Relaxed structures: AuSn2 with Ag on 3 of 8 Au sites and Al on 5 of 16 Sn sites

The cell and atoms relaxed within their starting symmetry. The learned potential PET-MAD chose the sites of any additives.

The crystal (Ag3Al5Au5Sn11), relaxed in r2SCAN:
24
Lattice="6.6425 -0.1171 -0.0418 -0.1186 7.095 -0.0522 -0.0694 -0.0854 11.6015" pbc="T T T"
Sn 5.492 4.899 0.631
Ag 6.542 0.431 1.136
Sn 3.996 1.517 1.311
Au 2.979 4.078 1.312
Sn 0.527 3.095 2.085
Sn 2.096 6.519 2.157
Sn 3.896 3.349 3.938
Sn 6.109 6.791 3.902
Ag 3.47 0.663 4.464
Au 6.514 4.116 4.553
Al 1.169 2.025 4.941
Al 2.18 5.323 4.856
Al 4.433 1.667 6.763
Al 5.577 5.076 6.763
Au 3.334 6.369 6.896
Au 0.109 2.825 7.218
Sn 0.83 0.132 7.511
Sn 2.802 3.754 7.724
Al 5.571 3.765 9.278
Sn 4.048 0.232 9.514
Au 6.323 6.127 9.993
Sn 0.59 1.818 10.211
Ag 3.336 2.734 10.352
Sn 2.175 5.29 10.54
